Relaxed structures from a DFT study of H at the coincidence interface of Cu(111) with O-terminated α-quartz SiO2(0001)

They can include metastable forms and reference structures, such as a clean host or a free molecule. Learned potentials proposed many of the starting structures, and made any amorphous part.

A slab (Cu87HO36Si15), relaxed in r2SCAN with the first 21 atoms held:
139
Lattice="7.585 4.3792 0 -7.585 4.3792 0 0 0 38.24" pbc="T T F"
Si -5.202 5.273 15.037
Si -0.145 5.273 15.037
Si 4.911 5.273 15.037
O -5.682 3.957 15.834
O -0.626 3.957 15.834
O 4.431 3.957 15.834
O -2.486 2.061 16.173
O 2.571 2.061 16.173
O 0.042 6.44 16.173
Cu -2.304 3.803 17.198
Cu 2.752 3.803 17.198
Cu 0.224 8.182 17.198
Cu -1.096 1.52 17.548
Cu -3.625 5.899 17.548
Cu 1.432 5.899 17.548
Cu 1.357 1.556 17.64
Cu -4.838 3.718 17.564
Cu 0.218 3.717 17.564
Cu 5.275 3.717 17.564
Cu -1.172 5.935 17.64
Cu 3.885 5.936 17.64
O -0.529 1.843 6.513
O -3.055 6.22 6.513
O 2 6.22 6.513
O -0.757 3.021 7.59
O 4.301 3.02 7.589
O 1.772 7.399 7.589
Si -0.218 1.565 8.077
Si -2.746 5.943 8.077
Si 2.31 5.943 8.077
O 1.275 1.398 8.605
O -1.254 5.777 8.607
O 3.803 5.777 8.606
O -3.75 5.066 8.985
O 1.307 5.066 8.985
O 6.364 5.067 8.985
Si -5.2 5.302 9.672
Si -0.143 5.301 9.673
Si 4.914 5.302 9.672
O -5.66 3.913 10.362
O -0.602 3.912 10.363
O 4.454 3.913 10.362
O -2.517 2.095 10.782
O 2.54 2.094 10.782
O 0.012 6.473 10.783
Si -1.57 3.214 11.46
Si 3.487 3.214 11.459
Si 0.958 7.593 11.46
O -2.508 4.341 12.132
O 2.547 4.341 12.132
O 0.019 8.719 12.133
O -0.626 2.505 12.565
O -3.154 6.885 12.564
O 1.904 6.885 12.564
Si -0.14 1.124 13.246
Si -2.668 5.504 13.245
Si 2.389 5.504 13.245
O 1.29 1.38 13.949
O -1.238 5.76 13.949
O 3.819 5.76 13.949
O -3.767 5.025 14.328
O 1.29 5.025 14.329
O 6.347 5.024 14.329
Cu 0.136 0.809 19.529
Cu -2.391 5.188 19.532
Cu 2.665 5.187 19.529
Cu -3.619 3.044 19.562
Cu -1.119 3.027 19.55
Cu 1.434 3.043 19.564
Cu 3.938 3.026 19.551
Cu -4.9 5.2 19.615
Cu 0.157 5.199 19.615
Cu 5.212 5.198 19.615
Cu -1.092 7.424 19.563
Cu 1.41 7.405 19.552
Cu -2.377 2.297 21.628
Cu 0.149 2.291 21.622
Cu 2.679 2.298 21.628
Cu -6.181 4.484 21.627
Cu -3.635 4.484 21.647
Cu -1.122 4.483 21.632
Cu 1.423 4.482 21.649
Cu 3.932 4.481 21.634
Cu 6.478 4.486 21.649
Cu -2.375 6.672 21.62
Cu 0.151 6.677 21.627
Cu 2.68 6.669 21.615
Cu -1.115 1.57 23.703
Cu 1.417 1.566 23.693
Cu -4.906 3.755 23.685
Cu -2.371 3.755 23.701
Cu 0.153 3.754 23.696
Cu 2.682 3.75 23.71
Cu 5.208 3.758 23.696
Cu -3.637 5.949 23.694
Cu -1.108 5.947 23.699
Cu 1.418 5.948 23.693
Cu 3.946 5.945 23.693
Cu 0.155 8.134 23.699
Cu 0.149 0.841 25.757
Cu -3.636 3.028 25.751
Cu -1.112 3.029 25.772
Cu 1.419 3.017 25.773
Cu 3.947 3.024 25.772
Cu -4.9 5.219 25.752
Cu -2.373 5.219 25.765
Cu 0.156 5.214 25.764
Cu 2.682 5.212 25.757
Cu 5.203 5.223 25.775
Cu -1.112 7.41 25.762
Cu 1.414 7.404 25.753
Cu 0.159 2.295 27.829
Cu -6.17 4.49 27.792
Cu -3.634 4.489 27.821
Cu -1.106 4.493 27.831
Cu 1.426 4.478 27.815
Cu 3.946 4.494 27.83
Cu 6.471 4.498 27.815
Cu -2.366 6.679 27.83
Cu 0.145 6.672 27.833
Cu 2.683 6.674 27.793
Cu -2.37 2.316 27.861
Cu 2.7 2.293 27.859
Cu -4.949 3.734 29.791
Cu -1.082 1.562 29.907
Cu 1.424 1.593 29.894
Cu 0.176 3.742 29.858
Cu -2.325 3.75 29.927
Cu 2.69 3.787 29.908
Cu 5.207 3.788 29.858
Cu -1.117 5.944 29.929
Cu 1.381 5.907 29.855
Cu 3.97 5.943 29.894
Cu -3.621 5.995 29.921
Cu 0.099 8.127 29.856
H -2.409 5.203 31.05
Cu -6.186 4.432 31.751
Cu -3.776 4.416 31.766
Cu 2.62 6.698 31.751

A slab (Cu87HO36Si15), relaxed in r2SCAN with the first 21 atoms held:
139
Lattice="7.585 4.3792 0 -7.585 4.3792 0 0 0 38.24" pbc="T T F"
Si -5.202 5.273 15.037
Si -0.145 5.273 15.037
Si 4.911 5.273 15.037
O -5.682 3.957 15.834
O -0.626 3.957 15.834
O 4.431 3.957 15.834
O -2.486 2.061 16.173
O 2.571 2.061 16.173
O 0.042 6.44 16.173
Cu -2.304 3.803 17.198
Cu 2.752 3.803 17.198
Cu 0.224 8.182 17.198
Cu -1.096 1.52 17.548
Cu -3.625 5.899 17.548
Cu 1.432 5.899 17.548
Cu 1.357 1.556 17.64
Cu -4.838 3.718 17.564
Cu 0.218 3.717 17.564
Cu 5.275 3.717 17.564
Cu -1.172 5.935 17.64
Cu 3.885 5.936 17.64
O -0.527 1.846 6.503
O -3.056 6.225 6.503
O 2.001 6.225 6.503
O -0.757 3.024 7.58
O 4.299 3.024 7.58
O 1.771 7.403 7.58
Si -0.22 1.567 8.067
Si -2.749 5.947 8.067
Si 2.308 5.947 8.067
O 1.272 1.4 8.599
O -1.256 5.779 8.598
O 3.8 5.779 8.599
O -3.753 5.07 8.973
O 1.303 5.07 8.973
O 6.36 5.07 8.973
Si -5.202 5.305 9.664
Si -0.145 5.305 9.663
Si 4.912 5.305 9.664
O -5.66 3.916 10.356
O -0.604 3.917 10.356
O 4.453 3.917 10.356
O -2.516 2.098 10.773
O 2.541 2.098 10.773
O 0.013 6.477 10.773
Si -1.568 3.215 11.454
Si 3.488 3.215 11.454
Si 0.96 7.594 11.454
O -2.507 4.339 12.132
O 2.55 4.339 12.132
O 0.021 8.718 12.131
O -0.623 2.504 12.557
O -3.152 6.883 12.557
O 1.904 6.883 12.557
Si -0.14 1.124 13.243
Si -2.668 5.504 13.243
Si 2.389 5.504 13.243
O 1.289 1.38 13.95
O -1.239 5.76 13.95
O 3.817 5.76 13.95
O -3.767 5.026 14.327
O 1.29 5.026 14.327
O 6.346 5.026 14.326
Cu 0.138 0.809 19.53
Cu -2.39 5.189 19.531
Cu 2.667 5.189 19.531
Cu 1.411 7.406 19.549
Cu -3.617 3.045 19.562
Cu -1.116 3.027 19.552
Cu 1.437 3.045 19.562
Cu 3.941 3.025 19.55
Cu -4.897 5.201 19.614
Cu 0.16 5.199 19.617
Cu 5.214 5.199 19.613
Cu -1.089 7.425 19.561
Cu -2.373 2.297 21.627
Cu 0.156 2.291 21.621
Cu 2.684 2.299 21.628
Cu -6.176 4.484 21.626
Cu -3.63 4.484 21.646
Cu -1.12 4.483 21.63
Cu 3.937 4.481 21.631
Cu 6.481 4.487 21.649
Cu -2.371 6.672 21.618
Cu 0.155 6.677 21.626
Cu 2.683 6.67 21.614
Cu 1.429 4.482 21.651
Cu -1.107 1.571 23.701
Cu 1.427 1.566 23.694
Cu -4.899 3.755 23.686
Cu -2.365 3.754 23.702
Cu 0.156 3.755 23.692
Cu 2.691 3.751 23.713
Cu 5.214 3.757 23.694
Cu -3.631 5.949 23.69
Cu -1.102 5.946 23.698
Cu 1.424 5.948 23.692
Cu 3.949 5.945 23.691
Cu 0.162 8.136 23.698
Cu 0.161 0.844 25.761
Cu -3.63 3.026 25.754
Cu -1.103 3.026 25.771
Cu 1.421 3.025 25.765
Cu 3.96 3.022 25.771
Cu -4.889 5.217 25.755
Cu -2.365 5.219 25.758
Cu 0.166 5.214 25.764
Cu 2.685 5.213 25.765
Cu 5.21 5.223 25.764
Cu -1.099 7.411 25.759
Cu 1.423 7.404 25.753
Cu 0.167 2.306 27.849
Cu 2.688 2.303 27.823
Cu -6.153 4.491 27.795
Cu -3.609 4.488 27.822
Cu -1.101 4.488 27.813
Cu 1.422 4.485 27.845
Cu 3.956 4.484 27.814
Cu 6.479 4.5 27.806
Cu -2.34 6.674 27.83
Cu 0.163 6.663 27.833
Cu 2.694 6.677 27.802
Cu -2.354 2.315 27.856
Cu -4.887 3.768 29.801
Cu -3.627 6.015 29.84
Cu 0.112 8.114 29.829
Cu -1.073 1.534 29.903
Cu 1.433 1.596 29.902
Cu 0.167 3.757 29.918
Cu 2.694 3.786 29.894
Cu 5.223 3.754 29.86
Cu -1.108 5.928 29.948
Cu 1.434 5.949 29.899
Cu 3.998 5.911 29.86
Cu -2.343 3.749 29.986
H -1.057 4.457 30.885
Cu -6.211 4.373 31.73
Cu 2.807 6.769 31.747
Cu -3.815 4.627 31.767

A slab (Cu87HO36Si15), relaxed in r2SCAN with the first 21 atoms held:
139
Lattice="7.585 4.3792 0 -7.585 4.3792 0 0 0 38.24" pbc="T T F"
Si -5.202 5.273 15.037
Si -0.145 5.273 15.037
Si 4.911 5.273 15.037
O -5.682 3.957 15.834
O -0.626 3.957 15.834
O 4.431 3.957 15.834
O -2.486 2.061 16.173
O 2.571 2.061 16.173
O 0.042 6.44 16.173
Cu -2.304 3.803 17.198
Cu 2.752 3.803 17.198
Cu 0.224 8.182 17.198
Cu -1.096 1.52 17.548
Cu -3.625 5.899 17.548
Cu 1.432 5.899 17.548
Cu 1.357 1.556 17.64
Cu -4.838 3.718 17.564
Cu 0.218 3.717 17.564
Cu 5.275 3.717 17.564
Cu -1.172 5.935 17.64
Cu 3.885 5.936 17.64
O -0.529 1.843 6.513
O -3.055 6.22 6.512
O 2 6.22 6.512
O -0.758 3.021 7.59
O 4.301 3.02 7.588
O 1.771 7.399 7.588
Si -0.219 1.565 8.076
Si -2.747 5.943 8.076
Si 2.31 5.943 8.076
O 1.274 1.399 8.605
O -1.254 5.777 8.607
O 3.803 5.777 8.605
O -3.751 5.067 8.984
O 1.307 5.066 8.985
O 6.363 5.067 8.984
Si -5.2 5.302 9.671
Si -0.143 5.301 9.672
Si 4.913 5.302 9.671
O -5.661 3.914 10.361
O -0.602 3.912 10.362
O 4.454 3.913 10.361
O -2.517 2.095 10.781
O 2.54 2.095 10.781
O 0.012 6.473 10.782
Si -1.57 3.214 11.459
Si 3.487 3.214 11.459
Si 0.958 7.593 11.459
O -2.509 4.341 12.132
O 2.548 4.341 12.132
O 0.019 8.72 12.132
O -0.626 2.505 12.564
O -3.153 6.885 12.563
O 1.904 6.885 12.563
Si -0.14 1.124 13.245
Si -2.668 5.504 13.245
Si 2.389 5.504 13.244
O 1.29 1.38 13.949
O -1.238 5.76 13.949
O 3.819 5.76 13.949
O -3.767 5.025 14.328
O 1.29 5.025 14.328
O 6.347 5.025 14.329
Cu 0.139 0.809 19.531
Cu -2.389 5.188 19.531
Cu 2.667 5.188 19.531
Cu -3.617 3.045 19.562
Cu -1.116 3.027 19.55
Cu 1.438 3.045 19.561
Cu 3.941 3.025 19.551
Cu -4.898 5.201 19.614
Cu 0.16 5.199 19.617
Cu 5.215 5.198 19.613
Cu -1.09 7.425 19.564
Cu 1.412 7.406 19.552
Cu -2.373 2.296 21.627
Cu 0.154 2.292 21.619
Cu 2.682 2.3 21.627
Cu -6.177 4.483 21.629
Cu -3.631 4.484 21.644
Cu -1.121 4.483 21.631
Cu 3.937 4.481 21.631
Cu -2.373 6.669 21.619
Cu 0.154 6.677 21.628
Cu 2.684 6.67 21.617
Cu 1.428 4.483 21.651
Cu 6.482 4.486 21.651
Cu -1.106 1.572 23.703
Cu 1.421 1.569 23.694
Cu -4.9 3.755 23.685
Cu -2.37 3.753 23.7
Cu 0.156 3.758 23.69
Cu 2.692 3.752 23.711
Cu 5.215 3.753 23.691
Cu -3.636 5.947 23.693
Cu -1.102 5.947 23.698
Cu 1.424 5.949 23.697
Cu 3.953 5.942 23.695
Cu 0.162 8.134 23.705
Cu 0.158 0.839 25.768
Cu -3.636 3.022 25.753
Cu -1.107 3.034 25.765
Cu 1.42 3.031 25.762
Cu 3.958 3.02 25.766
Cu -4.902 5.216 25.754
Cu -2.366 5.218 25.755
Cu 0.165 5.217 25.768
Cu 2.689 5.214 25.768
Cu 5.219 5.21 25.764
Cu -1.102 7.409 25.767
Cu 1.425 7.406 25.761
Cu -2.362 2.293 27.814
Cu 0.158 2.308 27.814
Cu 2.688 2.302 27.814
Cu -6.163 4.481 27.831
Cu -3.62 4.492 27.79
Cu -1.094 4.504 27.831
Cu 1.43 4.501 27.849
Cu 3.962 4.477 27.815
Cu 6.497 4.481 27.85
Cu -2.346 6.674 27.831
Cu 0.168 6.68 27.836
Cu 2.683 6.675 27.831
Cu -4.846 3.786 29.808
Cu -1.084 1.551 29.889
Cu 1.407 1.607 29.854
Cu -2.317 3.724 29.853
Cu 0.164 3.743 29.867
Cu 2.686 3.78 29.89
Cu 5.208 3.766 29.868
Cu 3.98 5.91 29.854
Cu -3.633 6.005 29.85
Cu -1.137 5.926 29.97
Cu 1.408 5.934 29.977
Cu 0.141 8.125 29.982
H 0.097 6.633 30.881
Cu -3.512 4.558 31.741
Cu -5.936 4.576 31.768
Cu 2.879 6.827 31.767

A slab (Cu86HO36Si15), relaxed in r2SCAN with the first 21 atoms held:
138
Lattice="7.585 4.3792 0 -7.585 4.3792 0 0 0 38.24" pbc="T T F"
Si -5.202 5.273 15.037
Si -0.145 5.273 15.037
Si 4.911 5.273 15.037
O -5.682 3.957 15.834
O -0.626 3.957 15.834
O 4.431 3.957 15.834
O -2.486 2.061 16.173
O 2.571 2.061 16.173
O 0.042 6.44 16.173
Cu -2.304 3.803 17.198
Cu 2.752 3.803 17.198
Cu 0.224 8.182 17.198
Cu -1.096 1.52 17.548
Cu -3.625 5.899 17.548
Cu 1.432 5.899 17.548
Cu 1.357 1.556 17.64
Cu -4.838 3.718 17.564
Cu 0.218 3.717 17.564
Cu 5.275 3.717 17.564
Cu -1.172 5.935 17.64
Cu 3.885 5.936 17.64
O -0.528 1.848 6.506
O -3.055 6.226 6.505
O 2 6.226 6.505
O -0.755 3.025 7.584
O 4.297 3.025 7.581
O 1.771 7.404 7.583
Si -0.22 1.568 8.069
Si -2.748 5.949 8.07
Si 2.308 5.947 8.069
O 1.273 1.398 8.599
O -1.256 5.784 8.602
O 3.8 5.778 8.599
O -3.752 5.071 8.976
O 1.303 5.07 8.976
O 6.361 5.07 8.976
Si -5.201 5.305 9.665
Si -0.145 5.305 9.666
Si 4.912 5.305 9.665
O -5.659 3.916 10.358
O -0.605 3.916 10.356
O 4.453 3.916 10.358
O -2.517 2.098 10.775
O 2.54 2.098 10.774
O 0.014 6.475 10.777
Si -1.569 3.215 11.455
Si 3.487 3.215 11.455
Si 0.96 7.594 11.456
O -2.507 4.34 12.131
O 2.548 4.341 12.131
O 0.021 8.72 12.131
O -0.624 2.505 12.558
O -3.153 6.884 12.559
O 1.904 6.885 12.56
Si -0.14 1.125 13.243
Si -2.668 5.504 13.243
Si 2.389 5.504 13.244
O 1.289 1.381 13.95
O -1.239 5.76 13.949
O 3.818 5.76 13.949
O -3.767 5.026 14.327
O 1.29 5.026 14.328
O 6.346 5.027 14.327
Cu 0.135 0.809 19.528
Cu -1.119 3.026 19.549
Cu 3.937 3.026 19.549
Cu -2.391 5.189 19.53
Cu 2.665 5.186 19.53
Cu -3.619 3.045 19.563
Cu 1.435 3.045 19.562
Cu -4.902 5.199 19.615
Cu 0.158 5.2 19.615
Cu 5.213 5.198 19.615
Cu -1.092 7.424 19.563
Cu 1.409 7.407 19.551
Cu -2.377 2.297 21.626
Cu 0.15 2.29 21.619
Cu 2.677 2.299 21.626
Cu -6.183 4.486 21.631
Cu -3.635 4.487 21.645
Cu -1.123 4.483 21.627
Cu 3.932 4.48 21.633
Cu -2.378 6.672 21.619
Cu 0.151 6.678 21.627
Cu 2.679 6.669 21.614
Cu 1.422 4.483 21.652
Cu 6.478 4.485 21.65
Cu -1.114 1.567 23.701
Cu 1.414 1.57 23.701
Cu -4.906 3.757 23.679
Cu -2.372 3.754 23.693
Cu 0.149 3.753 23.693
Cu 2.68 3.75 23.71
Cu 5.207 3.755 23.698
Cu -1.11 5.947 23.692
Cu 3.946 5.943 23.691
Cu -3.644 5.952 23.695
Cu 1.419 5.951 23.695
Cu 0.153 8.134 23.707
Cu -3.64 3.027 25.74
Cu -2.379 5.218 25.743
Cu 0.149 0.839 25.771
Cu -1.116 3.023 25.762
Cu 1.411 3.03 25.781
Cu 3.942 3.029 25.775
Cu -4.907 5.217 25.758
Cu 0.159 5.218 25.757
Cu 2.683 5.213 25.76
Cu 5.204 5.214 25.774
Cu -1.112 7.404 25.771
Cu 1.421 7.413 25.756
Cu -2.388 2.302 27.833
Cu 0.14 2.305 27.835
Cu 2.686 2.29 27.832
Cu -6.164 4.489 27.829
Cu -3.639 4.48 27.812
Cu -1.101 4.496 27.788
Cu 1.427 4.501 27.844
Cu 6.465 4.486 27.833
Cu -2.377 6.666 27.818
Cu 0.177 6.683 27.822
Cu 2.693 6.68 27.797
Cu 3.946 4.492 27.852
Cu -2.295 3.777 29.819
Cu -1.064 5.979 29.837
Cu -1.132 1.565 29.887
Cu 1.392 1.573 29.867
Cu 2.676 3.726 29.872
Cu 5.2 3.728 29.896
Cu -4.961 3.766 29.868
Cu 0.17 3.766 29.879
Cu -3.66 5.938 29.896
Cu 1.429 5.949 29.915
Cu 3.935 5.915 29.923
Cu 0.123 8.159 29.864
H 2.713 6.649 31.026
Cu -3.567 3.206 31.71
Cu -2.294 5.226 31.727

A slab (Cu87O36Si15), relaxed in r2SCAN with the first 21 atoms held:
138
Lattice="7.585 4.3792 0 -7.585 4.3792 0 0 0 38.24" pbc="T T F"
Si -5.202 5.273 15.037
Si -0.145 5.273 15.037
Si 4.911 5.273 15.037
O -5.682 3.957 15.834
O -0.626 3.957 15.834
O 4.431 3.957 15.834
O -2.486 2.061 16.173
O 2.571 2.061 16.173
O 0.042 6.44 16.173
Cu -2.304 3.803 17.198
Cu 2.752 3.803 17.198
Cu 0.224 8.182 17.198
Cu -1.096 1.52 17.548
Cu -3.625 5.899 17.548
Cu 1.432 5.899 17.548
Cu 1.357 1.556 17.64
Cu -4.838 3.718 17.564
Cu 0.218 3.717 17.564
Cu 5.275 3.717 17.564
Cu -1.172 5.935 17.64
Cu 3.885 5.936 17.64
O -0.529 1.844 6.503
O -3.057 6.224 6.503
O 2 6.226 6.504
O -0.758 3.023 7.58
O 4.3 3.023 7.58
O 1.771 7.404 7.58
Si -0.22 1.566 8.067
Si -2.748 5.945 8.067
Si 2.308 5.947 8.068
O 1.272 1.399 8.599
O -1.256 5.777 8.598
O 3.801 5.779 8.599
O -3.753 5.069 8.974
O 1.304 5.07 8.974
O 6.36 5.069 8.974
Si -5.202 5.304 9.664
Si -0.145 5.304 9.664
Si 4.912 5.304 9.664
O -5.66 3.916 10.357
O -0.603 3.916 10.357
O 4.453 3.916 10.356
O -2.515 2.097 10.773
O 2.541 2.098 10.773
O 0.012 6.477 10.773
Si -1.568 3.214 11.455
Si 3.488 3.214 11.454
Si 0.959 7.593 11.454
O -2.507 4.339 12.132
O 2.549 4.339 12.132
O 0.021 8.718 12.132
O -0.624 2.503 12.558
O -3.152 6.882 12.558
O 1.904 6.882 12.558
Si -0.14 1.124 13.244
Si -2.668 5.503 13.243
Si 2.389 5.503 13.243
O 1.289 1.38 13.949
O -1.238 5.759 13.949
O 3.818 5.76 13.949
O -3.767 5.026 14.327
O 1.29 5.026 14.328
O 6.346 5.025 14.328
Cu 0.138 0.807 19.531
Cu -1.117 3.026 19.549
Cu 3.941 3.024 19.55
Cu -2.389 5.187 19.529
Cu 2.666 5.187 19.531
Cu -3.617 3.044 19.561
Cu 1.439 3.046 19.562
Cu -4.898 5.199 19.613
Cu 0.161 5.198 19.616
Cu 5.217 5.197 19.614
Cu -1.089 7.424 19.563
Cu 1.413 7.405 19.551
Cu -2.373 2.295 21.625
Cu 0.154 2.291 21.619
Cu 2.683 2.297 21.625
Cu -6.177 4.482 21.629
Cu -3.63 4.483 21.642
Cu -1.119 4.482 21.628
Cu 3.938 4.479 21.63
Cu -2.371 6.668 21.617
Cu 0.157 6.677 21.627
Cu 2.685 6.667 21.617
Cu 1.428 4.483 21.654
Cu 6.484 4.483 21.654
Cu -1.108 1.567 23.702
Cu 1.421 1.566 23.695
Cu -2.367 3.75 23.695
Cu 2.689 3.748 23.709
Cu 5.215 3.75 23.693
Cu -4.899 3.752 23.68
Cu 0.156 3.755 23.693
Cu -3.634 5.946 23.688
Cu -1.099 5.946 23.693
Cu 1.425 5.947 23.701
Cu 3.953 5.938 23.694
Cu 0.163 8.131 23.708
Cu -3.632 3.02 25.744
Cu -4.897 5.214 25.745
Cu -2.363 5.216 25.74
Cu 0.157 0.838 25.768
Cu -1.106 3.027 25.761
Cu 1.418 3.026 25.771
Cu 3.956 3.018 25.761
Cu 0.167 5.216 25.772
Cu 2.691 5.207 25.768
Cu 5.217 5.205 25.773
Cu -1.098 7.406 25.771
Cu 1.433 7.406 25.761
Cu -2.367 2.291 27.812
Cu 0.15 2.305 27.838
Cu 2.688 2.292 27.813
Cu -6.153 4.493 27.814
Cu -3.623 4.485 27.793
Cu -1.097 4.493 27.812
Cu 3.959 4.465 27.838
Cu -2.354 6.669 27.813
Cu 0.185 6.685 27.833
Cu 2.704 6.67 27.813
Cu 1.433 4.485 27.851
Cu 6.49 4.485 27.85
Cu -4.931 3.731 29.831
Cu -2.315 3.729 29.832
Cu -3.623 5.995 29.831
Cu -1.113 1.56 29.905
Cu 1.392 1.588 29.875
Cu 2.683 3.743 29.907
Cu 5.237 3.743 29.9
Cu 0.163 3.771 29.901
Cu 1.448 5.939 29.9
Cu 3.961 5.898 29.873
Cu -1.055 5.968 29.869
Cu 0.171 8.15 29.902
Cu -3.62 3.074 31.724
Cu -4.839 5.196 31.724
Cu -2.395 5.19 31.724

A slab (Cu86HO36Si15), relaxed in r2SCAN with the first 21 atoms held:
138
Lattice="7.585 4.3792 0 -7.585 4.3792 0 0 0 38.24" pbc="T T F"
Si -5.202 5.273 15.037
Si -0.145 5.273 15.037
Si 4.911 5.273 15.037
O -5.682 3.957 15.834
O -0.626 3.957 15.834
O 4.431 3.957 15.834
O -2.486 2.061 16.173
O 2.571 2.061 16.173
O 0.042 6.44 16.173
Cu -2.304 3.803 17.198
Cu 2.752 3.803 17.198
Cu 0.224 8.182 17.198
Cu -1.096 1.52 17.548
Cu -3.625 5.899 17.548
Cu 1.432 5.899 17.548
Cu 1.357 1.556 17.64
Cu -4.838 3.718 17.564
Cu 0.218 3.717 17.564
Cu 5.275 3.717 17.564
Cu -1.172 5.935 17.64
Cu 3.885 5.936 17.64
O -0.53 1.843 6.508
O -3.056 6.225 6.509
O 1.999 6.224 6.509
O -0.758 3.022 7.584
O 4.301 3.023 7.587
O 1.769 7.401 7.586
Si -0.22 1.567 8.071
Si -2.747 5.945 8.072
Si 2.309 5.945 8.072
O 1.273 1.401 8.601
O -1.255 5.776 8.603
O 3.802 5.779 8.602
O -3.753 5.068 8.979
O 1.305 5.067 8.98
O 6.362 5.069 8.979
Si -5.202 5.304 9.667
Si -0.144 5.302 9.668
Si 4.912 5.304 9.668
O -5.662 3.915 10.358
O -0.602 3.913 10.36
O 4.453 3.915 10.358
O -2.517 2.096 10.778
O 2.54 2.096 10.777
O 0.012 6.474 10.778
Si -1.57 3.214 11.457
Si 3.487 3.215 11.456
Si 0.958 7.593 11.456
O -2.508 4.341 12.131
O 2.548 4.34 12.131
O 0.019 8.719 12.132
O -0.626 2.504 12.561
O -3.153 6.884 12.56
O 1.904 6.884 12.559
Si -0.14 1.124 13.244
Si -2.668 5.504 13.244
Si 2.389 5.504 13.243
O 1.289 1.38 13.949
O -1.238 5.76 13.949
O 3.818 5.76 13.949
O -3.767 5.026 14.327
O 1.29 5.026 14.328
O 6.346 5.025 14.328
Cu 0.139 0.81 19.53
Cu 3.942 3.025 19.549
Cu -2.388 5.189 19.531
Cu 2.668 5.188 19.532
Cu 1.414 7.405 19.549
Cu -3.616 3.045 19.561
Cu -1.114 3.027 19.551
Cu 1.439 3.045 19.561
Cu -4.896 5.2 19.612
Cu 0.161 5.199 19.616
Cu 5.218 5.198 19.612
Cu -1.087 7.426 19.561
Cu -2.371 2.296 21.624
Cu 0.157 2.292 21.621
Cu 2.686 2.297 21.623
Cu -6.175 4.484 21.622
Cu -3.627 4.484 21.644
Cu -1.116 4.484 21.63
Cu 3.941 4.48 21.629
Cu -2.367 6.673 21.619
Cu 0.159 6.677 21.625
Cu 2.686 6.667 21.615
Cu 1.43 4.481 21.651
Cu 6.484 4.486 21.651
Cu -1.107 1.572 23.7
Cu 1.427 1.565 23.689
Cu 2.695 3.745 23.706
Cu -4.897 3.752 23.677
Cu -2.361 3.753 23.695
Cu 0.159 3.756 23.697
Cu 5.22 3.756 23.7
Cu -3.627 5.948 23.686
Cu -1.094 5.948 23.698
Cu 1.427 5.944 23.692
Cu 3.955 5.939 23.692
Cu 0.164 8.134 23.698
Cu -3.626 3.024 25.737
Cu -4.887 5.214 25.741
Cu -2.357 5.22 25.744
Cu 1.426 7.4 25.746
Cu 0.158 0.843 25.753
Cu -1.103 3.027 25.774
Cu 1.426 3.022 25.763
Cu 3.966 3.018 25.77
Cu 0.172 5.216 25.777
Cu 2.691 5.201 25.756
Cu 5.219 5.218 25.78
Cu -1.091 7.41 25.775
Cu 0.167 2.308 27.839
Cu 2.699 2.293 27.813
Cu -6.159 4.494 27.772
Cu -3.596 4.491 27.793
Cu -1.101 4.488 27.816
Cu 3.961 4.473 27.825
Cu 6.497 4.492 27.836
Cu -2.339 6.667 27.835
Cu 2.701 6.66 27.771
Cu -2.366 2.319 27.853
Cu 1.43 4.476 27.855
Cu 0.182 6.672 27.858
Cu -4.889 3.755 29.714
Cu -1.094 1.545 29.87
Cu 1.417 1.589 29.872
Cu 2.699 3.747 29.908
Cu 5.247 3.744 29.864
Cu 0.148 3.755 29.917
Cu -1.085 5.933 29.923
Cu 1.463 5.934 29.901
Cu 3.987 5.902 29.864
Cu -3.62 5.985 29.856
Cu 0.187 8.134 29.895
Cu -2.39 3.757 30.011
H -1.074 4.475 30.87
Cu -4.85 5.01 31.67
Cu 2.826 6.934 31.689
